Relaxed structures: Pnma IrGe(001) on P42/nmc ZrO2(001)

2 cells of IrGe(001) on 3 of ZrO2(001), with [010] along [100]; the film is strained by +1.3% and −3.0% in the plane and +1.0% along its normal. The learned potential PET-MAD placed the film on the substrate, for up to three pairs of terminations. DFT then relaxed up to 6 Å on each side of the interface, with the rest of the substrate held and the rest of the film rigid, and the same atoms of each slab alone.

The interface (16 Ge, 16 Ir, 42 O and 21 Zr atoms), relaxed in r2SCAN+rVV10:
95
Lattice="3.5958 0 0 0 10.7875 0 0 0 44.8" pbc="T T F"
O 1.779 0.008 7.206
O 1.779 3.604 7.206
O 1.779 7.199 7.206
Zr 1.781 1.804 8.154
Zr 1.781 5.4 8.154
Zr 1.781 8.995 8.154
O 3.58 1.808 9.091
O 3.58 5.404 9.091
O 3.58 9 9.091
O 1.781 0.009 9.823
O 1.781 3.605 9.823
O 1.781 7.201 9.823
Zr 3.577 0.001 10.794
Zr 3.577 3.597 10.794
Zr 3.577 7.193 10.794
O 3.589 1.799 11.799
O 3.589 5.395 11.799
O 3.589 8.991 11.799
O 1.796 0 12.404
O 1.796 3.596 12.404
O 1.796 7.192 12.404
Zr 1.798 1.798 13.413
Zr 1.798 5.394 13.413
Zr 1.798 8.99 13.413
O 0 1.798 14.454
O 0 5.394 14.454
O 0 8.99 14.454
O 1.798 0 14.973
O 1.798 3.596 14.973
O 1.798 7.192 14.973
Zr 0 0 16.014
Zr 0 3.596 16.014
Zr 0 7.192 16.014
O 0 1.798 17.055
O 0 5.394 17.055
O 0 8.99 17.055
O 1.798 0 17.573
O 1.798 3.596 17.573
O 1.798 7.192 17.573
Zr 1.798 1.798 18.614
Zr 1.798 5.394 18.614
Zr 1.798 8.99 18.614
O 0.004 1.819 19.641
O 0.005 5.36 19.632
O 3.594 8.99 19.63
O 1.825 0.022 20.211
O 1.835 7.166 20.172
O 1.809 3.582 20.252
Zr 3.582 3.569 21.218
Zr 0.015 7.187 21.197
Zr 0.001 10.779 21.235
O 0.393 8.983 22.125
O 0.217 1.804 22.237
O 0.229 5.356 22.194
O 2.173 7.219 22.852
O 2.165 10.739 22.945
O 2.186 3.578 23.085
Zr 2.448 5.434 23.88
Zr 1.653 8.95 23.882
Zr 2.411 1.751 23.955
O 0.637 6.125 24.611
O 0.599 1.15 24.703
O 3.442 8.932 24.798
Ge 0.726 0.41 26.439
Ge 0.681 5.741 26.454
Ir 2.479 4.087 26.745
Ir 2.536 9.578 26.899
Ir 2.512 1.595 27.496
Ir 2.48 6.868 27.599
Ge 0.73 8.506 28.247
Ge 0.697 3.16 28.297
Ge 2.471 10.573 29.244
Ge 2.484 5.264 29.377
Ir 0.68 1.47 30.092
Ir 0.681 6.885 30.126
Ir 0.685 4.165 30.582
Ir 0.675 9.579 30.592
Ge 2.48 2.506 31.432
Ge 2.48 7.9 31.432
Ge 0.682 0.457 32.435
Ge 0.682 5.851 32.435
Ir 2.481 4.175 33.258
Ir 2.481 9.569 33.258
Ir 2.479 1.479 33.777
Ir 2.479 6.872 33.777
Ge 0.682 3.122 34.595
Ge 0.682 8.515 34.595
Ge 2.481 5.219 35.585
Ge 2.481 10.613 35.585
Ir 0.681 1.433 36.413
Ir 0.681 6.827 36.413
Ir 0.681 4.164 36.86
Ir 0.681 9.558 36.86
Ge 2.481 2.559 37.571
Ge 2.481 7.952 37.571

The strained slab of Pnma IrGe(001) alone (16 Ge and 16 Ir atoms), relaxed in r2SCAN+rVV10:
32
Lattice="3.5958 0 0 0 10.7875 0 0 0 25.6" pbc="T T F"
Ge 0.76 0.288 7.173
Ge 0.76 5.682 7.173
Ir 2.558 4.107 7.885
Ir 2.558 9.501 7.885
Ir 2.558 1.46 8.319
Ir 2.558 6.854 8.319
Ge 0.76 3.041 9.157
Ge 0.76 8.434 9.157
Ge 2.558 5.146 10.148
Ge 2.558 10.54 10.148
Ir 0.76 1.382 10.961
Ir 0.76 6.776 10.961
Ir 0.761 4.081 11.468
Ir 0.761 9.475 11.468
Ge 2.559 2.418 12.298
Ge 2.559 7.812 12.298
Ge 0.761 0.369 13.301
Ge 0.761 5.763 13.301
Ir 2.559 4.087 14.125
Ir 2.559 9.481 14.125
Ir 2.557 1.391 14.643
Ir 2.557 6.785 14.643
Ge 0.76 3.034 15.461
Ge 0.76 8.428 15.461
Ge 2.559 5.131 16.451
Ge 2.559 10.525 16.451
Ir 0.759 1.345 17.279
Ir 0.759 6.739 17.279
Ir 0.759 4.076 17.726
Ir 0.759 9.47 17.726
Ge 2.559 2.471 18.437
Ge 2.559 7.864 18.437
